Relaxed structures from a DFT study of a free-standing (-101) film of 8 cation layers cut from monoclinic (P21/c) HfO2; with 1 × (O replaced by 2 Cl) on each face per 35 Å² cell

They can include metastable forms, forms that only their symmetry keeps from distorting, and reference structures, such as a clean host or a free molecule. Many lattices were held, and may come from another functional. Learned potentials proposed many of the starting structures, and made any amorphous part.

A film (4 Cl, 16 Hf and 30 O atoms), relaxed in r2SCAN+rVV10:
50
Lattice="5.1829 0 0 0 6.6928 0 0 0 33" pbc="T T F"
Cl 2.837 2.215 7.007
Cl 1.582 4.968 8.17
Hf 2.478 2.703 9.289
O 1.397 0.944 9.557
O 3.856 1.263 9.798
Hf 2.765 6.204 9.975
O 3.593 4.244 10.195
O 0.961 3.116 10.665
Hf 0.228 1.171 11.223
O 1.315 5.852 11.411
O 3.97 6.289 11.725
Hf 4.973 4.347 11.775
O 4.265 2.479 12.36
O 1.715 1.319 12.664
Hf 2.38 6.096 13.298
O 1.322 4.128 13.396
O 3.843 4.586 13.663
Hf 2.8 2.631 13.793
O 3.472 0.706 14.421
O 0.868 6.286 14.636
Hf 0.207 4.355 15.234
O 1.255 2.385 15.378
O 3.925 2.856 15.637
Hf 4.97 0.89 15.795
O 4.315 5.651 16.407
O 1.723 4.547 16.594
Hf 2.378 2.614 17.206
O 1.334 0.649 17.363
O 3.846 1.12 17.623
Hf 2.798 5.843 17.767
O 3.46 3.912 18.364
O 0.881 2.799 18.579
Hf 0.208 0.874 19.208
O 1.252 5.611 19.337
O 3.914 6.07 19.604
Hf 4.972 4.101 19.703
O 4.306 2.186 20.336
O 1.673 1.026 20.641
Hf 2.382 5.852 21.226
O 1.379 3.91 21.275
O 3.907 4.345 21.589
Hf 2.82 2.335 21.777
O 3.555 0.39 22.334
O 1.003 5.954 22.807
Hf 0.175 3.995 23.025
O 1.266 2.244 23.202
O 3.989 2.561 23.443
Hf 5.07 0.803 23.711
Cl 4.172 5.232 24.829
Cl 0.246 1.291 25.993
